Relaxed structures from a DFT study of P substituting for Al at the coincidence interface of RuAl(110) with Si-terminated 3C-SiC(111)

They can include metastable forms and reference structures, such as a clean host or a free molecule. Learned potentials proposed many of the starting structures, and made any amorphous part.

A slab (Al77C80PRu78Si80, net moment 11.2 μB), relaxed in r2SCAN with the first 66 atoms held:
316
Lattice="-8.9482 8.4365 0 -5.9655 -12.6547 0 0 0 33.66" pbc="T T F"
Si -3.815 -3.89 14.043
Si -0.074 -0.059 14.044
Si -10.504 2.497 14.022
Si -5.266 -9.76 14.102
Si -7.515 -7.658 14.121
Si -4.512 -6.818 14.068
Si -9.772 -5.571 14.098
Si -6.78 -4.674 14.054
Si -11.979 -3.455 14.092
Si -9.026 -2.583 14.074
Si -6.049 -1.75 14.074
Si -3.044 -0.958 14.117
Si -11.249 -0.465 14.066
Si -8.294 0.38 14.081
Si -5.274 1.254 14.079
Si -2.323 2.077 14.072
Si -7.533 3.328 14.097
Si -4.564 4.195 14.066
Si -9.776 5.386 14.07
Si -6.815 6.277 14.053
C -4.012 -8.504 14.644
C -8.513 -4.281 14.636
C -10.742 -2.168 14.622
C -6.299 4.602 14.642
C -7.003 -9.369 14.675
C -9.242 -7.257 14.709
C -3.278 -5.556 14.661
C -11.516 -5.171 14.701
C -5.529 -3.414 14.696
C -2.553 -2.675 14.686
C -7.768 -1.312 14.749
C -4.812 -0.457 14.726
C -10.011 0.809 14.672
C -7.011 1.589 14.706
C -4.04 2.533 14.726
C -9.258 3.713 14.658
C -8.579 6.693 14.696
C -6.235 -6.356 14.803
C -13.73 -3.068 14.751
C -1.851 0.372 14.762
Ru -6.372 -0.106 16.366
Ru -6.388 -4.475 16.504
Ru -9.369 -4.341 16.546
Ru -3.488 -0.151 16.487
Ru -0.463 -0.214 16.475
Ru -9.481 -8.559 16.567
Ru -6.478 -8.618 16.611
Ru -12.351 -4.352 16.628
Ru -3.326 -4.41 16.563
Ru -9.439 -0.077 16.608
Al -11.008 1.851 16.601
Al -7.975 -6.51 16.725
Al -10.937 -6.439 16.668
Al -4.968 -2.362 16.663
Al -13.923 -2.303 16.742
Al -2.024 -2.256 16.685
Al -10.909 -2.214 16.676
Al -7.884 -2.237 16.699
Ru -12.575 -0.149 16.739
Al -7.847 1.945 16.654
Al -4.851 2.02 16.721
Ru -6.439 4.141 16.685
Al -7.944 6.161 16.658
Al -7.885 -10.7 16.758
Al -4.991 -6.472 16.762
Ru -9.382 3.953 16.754
Si -5.339 -9.701 6.505
Si -7.565 -7.611 6.52
Si -4.591 -6.765 6.51
Si -9.779 -5.51 6.52
Si -6.808 -4.667 6.521
Si -3.834 -3.812 6.505
Si -9.023 -2.555 6.515
Si -6.063 -1.706 6.511
Si -3.094 -0.865 6.515
Si -11.295 -0.419 6.507
Si -0.131 -0.042 6.514
Si -8.303 0.4 6.505
Si -5.321 1.243 6.515
Si -2.344 2.081 6.514
Si -10.543 2.509 6.501
Si -7.565 3.346 6.508
Si -4.574 4.193 6.519
Si -9.81 5.456 6.513
Si -6.838 6.286 6.514
Si -12.04 -3.395 6.85
C -7.062 -9.308 7.13
C -4.079 -8.464 7.121
C -9.297 -7.197 7.139
C -6.317 -6.358 7.139
C -3.332 -5.513 7.108
C -11.534 -5.098 7.105
C -8.546 -4.247 7.134
C -5.566 -3.402 7.125
C -13.781 -2.98 7.094
C -2.586 -2.558 7.128
C -10.78 -2.133 7.096
C -7.798 -1.291 7.132
C -4.82 -0.448 7.136
C -1.842 0.392 7.14
C -10.038 0.814 7.123
C -7.056 1.657 7.126
C -4.071 2.502 7.135
C -9.296 3.766 7.12
C -6.311 4.609 7.123
C -8.556 6.716 7.133
Si -7.055 -9.307 9.033
Si -4.072 -8.467 9.028
Si -9.287 -7.205 9.039
Si -6.307 -6.364 9.038
Si -3.326 -5.52 9.012
Si -8.535 -4.254 9.041
Si -5.557 -3.409 9.026
Si -2.583 -2.567 9.027
Si -7.788 -1.297 9.032
Si -4.815 -0.454 9.035
Si -1.84 0.384 9.039
Si -10.035 0.813 9.023
Si -7.051 1.653 9.026
Si -4.067 2.498 9.037
Si -9.293 3.757 9.021
Si -6.312 4.599 9.026
Si -8.555 6.705 9.037
Si -11.528 -5.101 9.066
Si -13.776 -2.983 9.06
Si -10.773 -2.138 9.063
C -6.555 -11.005 9.649
C -11.028 -6.79 9.648
C -5.056 -5.104 9.639
C -13.27 -4.681 9.648
C -2.078 -4.262 9.636
C -12.514 -1.73 9.646
C -9.524 -0.882 9.638
C -11.771 1.224 9.634
C -8.784 2.065 9.641
C -5.801 2.912 9.646
C -8.043 5.013 9.647
C -8.781 -8.895 9.661
C -5.802 -8.059 9.658
C -8.041 -5.947 9.662
C -10.274 -3.838 9.66
C -7.288 -2.992 9.652
C -4.313 -2.146 9.654
C -1.337 -1.307 9.659
C -6.545 -0.036 9.657
C -3.565 0.803 9.664
Si -5.049 -5.112 11.533
Si -2.075 -4.268 11.533
Si -9.524 -0.885 11.546
Si -11.764 1.212 11.535
Si -8.777 2.058 11.541
Si -5.797 2.916 11.546
Si -8.044 5.001 11.55
Si -6.545 -11.003 11.556
Si -8.778 -8.89 11.566
Si -5.79 -8.066 11.565
Si -11.029 -6.794 11.555
Si -8.032 -5.955 11.564
Si -13.264 -4.684 11.553
Si -10.27 -3.843 11.575
Si -7.284 -2.996 11.551
Si -4.31 -2.156 11.552
Si -12.502 -1.734 11.561
Si -1.335 -1.32 11.559
Si -6.543 -0.034 11.559
Si -3.561 0.801 11.565
C -3.81 -3.849 12.146
C -11.251 -0.473 12.144
C -10.515 2.471 12.134
C -5.283 -9.77 12.176
C -7.514 -7.635 12.196
C -4.548 -6.798 12.164
C -9.774 -5.544 12.182
C -6.776 -4.695 12.159
C -12.014 -3.436 12.172
C -9.008 -2.576 12.166
C -6.039 -1.73 12.176
C -3.068 -0.897 12.201
C -0.092 -0.045 12.161
C -8.276 0.367 12.167
C -5.287 1.23 12.178
C -2.311 2.06 12.175
C -7.527 3.307 12.17
C -4.55 4.178 12.154
C -9.775 5.423 12.16
C -6.809 6.278 12.154
Ru -6.446 -10.722 18.745
Al -7.957 -8.583 18.703
Ru -12.399 -6.476 18.741
Ru -3.459 -6.504 18.743
Ru -9.441 -6.443 18.728
Al -13.895 -4.376 18.743
Al -7.913 -4.358 18.679
Al -4.937 -4.378 18.679
Ru -9.408 -2.261 18.696
Ru -6.422 -2.256 18.67
Ru -12.41 -2.236 18.727
Ru -3.475 -2.237 18.698
Al -10.872 -0.156 18.744
Al -4.962 -0.152 18.697
Al -1.944 -0.172 18.729
Al -7.914 -0.146 18.704
Ru -3.437 1.928 18.742
Ru -9.438 1.999 18.669
Ru -6.419 1.953 18.695
Al -4.901 4.07 18.745
Ru -9.424 6.15 18.678
Al -5.019 -8.593 18.823
Ru -6.463 -6.476 18.766
Al -10.94 -4.345 18.761
Al -10.99 4.079 18.789
Al -7.886 4.074 18.828
Ru -9.41 -8.587 20.835
Ru -9.415 -4.357 20.835
Ru -6.44 -4.358 20.814
Ru -3.487 -4.366 20.841
Al -10.907 -2.253 20.831
Al -7.923 -2.251 20.815
Al -4.957 -2.251 20.827
Al -1.97 -2.263 20.825
Ru -3.46 -0.157 20.836
Ru -0.471 -0.163 20.837
Ru -9.411 -0.139 20.826
Ru -6.439 -0.145 20.814
Al -10.907 1.963 20.837
Al -7.94 1.966 20.813
Al -4.944 1.956 20.845
Ru -9.436 4.069 20.843
Al -7.934 6.168 20.832
Al -7.926 -10.713 20.859
Ru -6.47 -8.593 20.863
Al -10.912 -6.473 20.852
Al -7.946 -6.467 20.852
Al -4.954 -6.484 20.86
Ru -12.41 -4.371 20.854
Al -13.899 -2.259 20.852
Ru -12.399 -0.146 20.854
Ru -6.417 4.063 20.854
Al -4.947 -8.586 22.942
Al -10.905 -4.369 22.948
Al -7.926 -4.363 22.943
Al -4.966 -4.366 22.948
Ru -9.417 -2.257 22.946
Ru -6.444 -2.251 22.948
Al -1.968 -0.152 22.949
Al -10.903 -0.148 22.942
Al -7.929 -0.146 22.939
Al -4.955 -0.144 22.942
Ru -6.451 1.966 22.95
Al -10.926 4.07 22.935
Al -7.936 4.07 22.93
Al -4.939 4.071 22.946
Ru -6.439 -10.701 22.972
Al -7.936 -8.587 22.957
Ru -12.417 -6.481 22.959
Ru -9.415 -6.478 22.963
Ru -6.447 -6.475 22.968
Ru -3.456 -6.475 22.962
Al -13.901 -4.37 22.959
Ru -12.401 -2.262 22.958
Ru -3.463 -2.256 22.952
Ru -9.418 1.962 22.957
Ru -3.45 1.963 22.961
Ru -9.426 6.178 22.958
Ru -6.432 -8.59 25.03
Al -10.911 -6.441 25.019
Ru -3.462 -4.362 25.035
Al -7.931 -2.256 25.05
Ru -12.4 -0.15 25.038
Ru -9.417 -0.149 25.044
Al -4.955 1.926 25.014
Ru -9.43 4.076 25.019
Al -7.936 -10.689 25.087
Ru -9.455 -8.587 25.074
Al -7.935 -6.486 25.085
Al -4.952 -6.474 25.064
Ru -12.398 -4.371 25.055
Ru -9.414 -4.371 25.058
Ru -6.448 -4.365 25.051
Al -13.888 -2.264 25.07
Al -10.903 -2.26 25.056
Al -4.958 -2.255 25.053
Al -1.976 -2.25 25.062
Ru -6.447 -0.143 25.055
Ru -3.466 -0.143 25.053
Ru -0.478 -0.148 25.053
Al -10.912 1.962 25.06
Al -7.928 1.972 25.075
Ru -6.412 4.074 25.064
Al -7.931 6.177 25.082
P -4.955 4.07 26.954
Al -7.8 -8.601 27.141
Al -4.927 -8.602 27.122
Ru -3.455 -6.476 27.147
Al -13.856 -4.421 27.138
Al -10.896 -4.436 27.131
Al -7.95 -4.419 27.143
Al -4.943 -4.356 27.124
Al -10.916 -0.159 27.122
Al -7.915 -0.096 27.136
Al -4.968 -0.077 27.13
Al -2.01 -0.087 27.139
Ru -6.394 2.122 27.149
Al -10.934 4.091 27.114
Al -8.064 4.09 27.13
Ru -6.406 -10.727 27.163
Ru -12.35 -6.628 27.15
Ru -9.475 -6.64 27.155
Ru -6.421 -6.471 27.164
Ru -12.378 -2.288 27.156
Ru -9.406 -2.266 27.151
Ru -6.454 -2.248 27.151
Ru -3.484 -2.224 27.153
Ru -9.441 1.96 27.155
Ru -3.518 2.115 27.153
Ru -9.459 6.218 27.157

A slab (Al77C80PRu78Si80, net moment 10 μB), relaxed in r2SCAN with the first 66 atoms held:
316
Lattice="-8.9482 8.4365 0 -5.9655 -12.6547 0 0 0 33.66" pbc="T T F"
Si -3.815 -3.89 14.043
Si -0.074 -0.059 14.044
Si -10.504 2.497 14.022
Si -5.266 -9.76 14.102
Si -7.515 -7.658 14.121
Si -4.512 -6.818 14.068
Si -9.772 -5.571 14.098
Si -6.78 -4.674 14.054
Si -11.979 -3.455 14.092
Si -9.026 -2.583 14.074
Si -6.049 -1.75 14.074
Si -3.044 -0.958 14.117
Si -11.249 -0.465 14.066
Si -8.294 0.38 14.081
Si -5.274 1.254 14.079
Si -2.323 2.077 14.072
Si -7.533 3.328 14.097
Si -4.564 4.195 14.066
Si -9.776 5.386 14.07
Si -6.815 6.277 14.053
C -4.012 -8.504 14.644
C -8.513 -4.281 14.636
C -10.742 -2.168 14.622
C -6.299 4.602 14.642
C -7.003 -9.369 14.675
C -9.242 -7.257 14.709
C -3.278 -5.556 14.661
C -11.516 -5.171 14.701
C -5.529 -3.414 14.696
C -2.553 -2.675 14.686
C -7.768 -1.312 14.749
C -4.812 -0.457 14.726
C -10.011 0.809 14.672
C -7.011 1.589 14.706
C -4.04 2.533 14.726
C -9.258 3.713 14.658
C -8.579 6.693 14.696
C -6.235 -6.356 14.803
C -13.73 -3.068 14.751
C -1.851 0.372 14.762
Ru -6.372 -0.106 16.366
Ru -6.388 -4.475 16.504
Ru -9.369 -4.341 16.546
Ru -3.488 -0.151 16.487
Ru -0.463 -0.214 16.475
Ru -9.481 -8.559 16.567
Ru -6.478 -8.618 16.611
Ru -12.351 -4.352 16.628
Ru -3.326 -4.41 16.563
Ru -9.439 -0.077 16.608
Al -11.008 1.851 16.601
Al -7.975 -6.51 16.725
Al -10.937 -6.439 16.668
Al -4.968 -2.362 16.663
Al -13.923 -2.303 16.742
Al -2.024 -2.256 16.685
Al -10.909 -2.214 16.676
Al -7.884 -2.237 16.699
Ru -12.575 -0.149 16.739
Al -7.847 1.945 16.654
Al -4.851 2.02 16.721
Ru -6.439 4.141 16.685
Al -7.944 6.161 16.658
Al -7.885 -10.7 16.758
Al -4.991 -6.472 16.762
Ru -9.382 3.953 16.754
Si -5.338 -9.701 6.504
Si -7.564 -7.611 6.519
Si -4.591 -6.765 6.51
Si -9.779 -5.51 6.52
Si -6.808 -4.666 6.52
Si -3.834 -3.812 6.504
Si -9.023 -2.555 6.514
Si -6.063 -1.706 6.511
Si -3.094 -0.865 6.515
Si -11.295 -0.419 6.507
Si -0.131 -0.042 6.513
Si -8.303 0.4 6.506
Si -5.321 1.243 6.514
Si -2.344 2.081 6.515
Si -10.543 2.509 6.501
Si -7.565 3.346 6.508
Si -4.574 4.193 6.519
Si -9.809 5.456 6.512
Si -6.838 6.286 6.514
Si -12.04 -3.395 6.851
C -7.061 -9.308 7.13
C -4.079 -8.464 7.121
C -9.297 -7.198 7.138
C -6.317 -6.358 7.139
C -3.332 -5.513 7.108
C -11.534 -5.098 7.104
C -8.546 -4.247 7.133
C -5.566 -3.402 7.124
C -13.781 -2.98 7.093
C -2.586 -2.558 7.127
C -10.78 -2.133 7.095
C -7.798 -1.291 7.131
C -4.82 -0.448 7.135
C -1.842 0.392 7.139
C -10.038 0.814 7.122
C -7.056 1.657 7.125
C -4.071 2.502 7.135
C -9.296 3.766 7.12
C -6.311 4.609 7.123
C -8.556 6.716 7.133
Si -7.054 -9.307 9.032
Si -4.072 -8.467 9.028
Si -9.287 -7.205 9.039
Si -6.307 -6.364 9.037
Si -3.326 -5.52 9.012
Si -8.535 -4.254 9.04
Si -5.557 -3.409 9.025
Si -2.583 -2.567 9.027
Si -7.788 -1.297 9.032
Si -4.815 -0.454 9.035
Si -1.84 0.384 9.038
Si -10.035 0.813 9.022
Si -7.051 1.653 9.026
Si -4.067 2.498 9.037
Si -9.293 3.757 9.02
Si -6.312 4.599 9.026
Si -8.555 6.705 9.037
Si -11.528 -5.102 9.066
Si -13.776 -2.983 9.06
Si -10.773 -2.138 9.063
C -6.555 -11.005 9.649
C -11.028 -6.79 9.647
C -5.056 -5.104 9.639
C -13.27 -4.681 9.648
C -2.078 -4.262 9.636
C -12.514 -1.73 9.645
C -9.524 -0.882 9.638
C -11.771 1.224 9.634
C -8.784 2.065 9.641
C -5.801 2.912 9.646
C -8.043 5.013 9.647
C -8.781 -8.895 9.661
C -5.802 -8.059 9.658
C -8.041 -5.947 9.662
C -10.274 -3.838 9.66
C -7.288 -2.992 9.651
C -4.313 -2.146 9.653
C -1.337 -1.307 9.659
C -6.545 -0.036 9.657
C -3.565 0.803 9.664
Si -5.049 -5.112 11.533
Si -2.075 -4.268 11.533
Si -9.524 -0.885 11.546
Si -11.764 1.212 11.535
Si -8.777 2.058 11.541
Si -5.797 2.916 11.546
Si -8.044 5.001 11.55
Si -6.545 -11.003 11.556
Si -8.778 -8.89 11.566
Si -5.79 -8.066 11.565
Si -11.029 -6.794 11.555
Si -8.032 -5.955 11.564
Si -13.264 -4.684 11.553
Si -10.27 -3.843 11.575
Si -7.284 -2.996 11.551
Si -4.31 -2.156 11.552
Si -12.502 -1.734 11.561
Si -1.335 -1.32 11.559
Si -6.543 -0.034 11.559
Si -3.561 0.801 11.565
C -3.81 -3.849 12.146
C -11.251 -0.473 12.144
C -10.515 2.471 12.134
C -5.283 -9.77 12.176
C -7.514 -7.635 12.196
C -4.548 -6.798 12.163
C -9.774 -5.544 12.182
C -6.776 -4.695 12.159
C -12.014 -3.436 12.172
C -9.008 -2.576 12.166
C -6.039 -1.73 12.176
C -3.068 -0.897 12.201
C -0.092 -0.045 12.161
C -8.276 0.367 12.167
C -5.287 1.23 12.178
C -2.312 2.06 12.175
C -7.527 3.307 12.17
C -4.55 4.178 12.154
C -9.775 5.423 12.16
C -6.809 6.278 12.154
Ru -6.447 -10.723 18.746
Al -7.957 -8.585 18.706
Ru -12.399 -6.478 18.739
Ru -3.458 -6.505 18.741
Ru -9.441 -6.447 18.729
Al -13.893 -4.377 18.738
Al -7.914 -4.361 18.678
Al -4.936 -4.379 18.679
Ru -9.408 -2.261 18.696
Ru -6.424 -2.259 18.671
Ru -12.411 -2.235 18.728
Ru -3.475 -2.237 18.698
Al -10.872 -0.156 18.745
Al -4.966 -0.154 18.691
Al -1.944 -0.172 18.728
Al -7.914 -0.147 18.704
Ru -3.438 1.927 18.744
Ru -9.438 1.999 18.668
Ru -6.419 1.953 18.696
Al -4.904 4.068 18.744
Ru -9.422 6.15 18.678
Al -5.019 -8.595 18.822
Ru -6.464 -6.478 18.766
Al -10.94 -4.347 18.761
Al -10.988 4.079 18.791
Al -7.887 4.073 18.831
Ru -9.418 -8.598 20.834
Al -10.914 -6.476 20.848
Ru -9.414 -4.361 20.835
Ru -6.441 -4.362 20.812
Ru -3.485 -4.369 20.841
Al -10.904 -2.255 20.826
Al -7.924 -2.253 20.817
Al -4.956 -2.254 20.826
Al -1.972 -2.263 20.822
Ru -3.468 -0.151 20.829
Ru -0.465 -0.159 20.829
Ru -9.411 -0.14 20.825
Ru -6.438 -0.148 20.814
Al -10.908 1.962 20.834
Al -7.939 1.964 20.81
Ru -9.434 4.069 20.849
Al -7.93 6.166 20.833
Al -7.93 -10.716 20.872
Ru -6.465 -8.605 20.864
Al -7.949 -6.475 20.853
Al -4.955 -6.487 20.857
Ru -12.413 -4.371 20.852
Al -13.909 -2.261 20.859
Ru -12.403 -0.148 20.855
Al -4.936 1.953 20.852
Ru -6.417 4.059 20.858
Al -7.946 -8.53 22.908
Al -10.913 -4.362 22.945
Al -7.928 -4.363 22.939
Al -4.963 -4.372 22.945
Ru -12.408 -2.259 22.942
Ru -9.422 -2.255 22.948
Ru -6.44 -2.257 22.948
Al -1.968 -0.216 22.88
Al -10.909 -0.149 22.942
Al -7.926 -0.15 22.937
Al -4.942 -0.148 22.94
Ru -6.437 1.955 22.939
Al -10.92 4.061 22.944
Al -7.925 4.062 22.944
Ru -6.498 -10.701 23.045
Al -4.963 -8.593 22.952
Ru -12.407 -6.478 22.958
Ru -9.43 -6.469 22.968
Ru -6.444 -6.476 22.969
Ru -3.459 -6.48 22.959
Al -13.912 -4.367 22.951
Ru -3.465 -2.269 22.957
Ru -9.418 1.957 22.951
Ru -3.403 1.954 23.039
Al -4.931 4.063 22.955
Ru -9.423 6.167 22.956
P -7.936 -10.695 25.004
Ru -9.374 -8.659 25.044
Ru -6.497 -8.66 25.041
Ru -12.413 -4.387 25.038
Ru -9.423 -4.368 25.041
Ru -6.444 -4.368 25.041
Ru -3.457 -4.371 25.036
Ru -9.423 -0.153 25.036
Ru -6.432 -0.167 25.038
Ru -12.415 -0.135 25.04
Ru -3.403 -0.083 25.032
Ru -0.532 -0.081 25.035
Al -5.044 1.957 25.049
Ru -9.421 4.066 25.04
Ru -6.434 4.085 25.039
Al -10.898 -6.492 25.058
Al -7.936 -6.484 25.075
Al -4.967 -6.489 25.058
Al -13.803 -2.262 25.052
Al -10.921 -2.26 25.062
Al -7.936 -2.263 25.057
Al -4.937 -2.251 25.052
Al -1.967 -2.255 25.065
Al -10.908 1.96 25.059
Al -7.921 1.956 25.062
Al -7.952 6.191 25.052
Ru -6.553 -10.696 26.999
Ru -3.345 1.955 26.999
Al -4.978 -8.607 27.119
Ru -12.41 -6.48 27.135
Ru -3.467 -6.487 27.143
Al -10.932 -4.353 27.119
Al -7.932 -4.368 27.134
Al -4.948 -4.371 27.116
Al -13.92 -4.349 27.114
Ru -6.43 -2.255 27.144
Ru -3.481 -2.275 27.148
Al -7.931 -0.159 27.12
Al -10.914 -0.148 27.12
Al -4.92 -0.133 27.114
Ru -9.417 1.955 27.147
Al -7.916 4.05 27.119
Al -4.93 4.044 27.12
Al -10.916 4.064 27.127
Al -7.937 -8.471 27.196
Ru -9.457 -6.461 27.158
Ru -6.419 -6.464 27.155
Ru -12.418 -2.253 27.168
Ru -9.427 -2.259 27.15
Al -1.965 -0.268 27.189
Ru -6.43 1.946 27.167
Ru -9.395 6.158 27.15
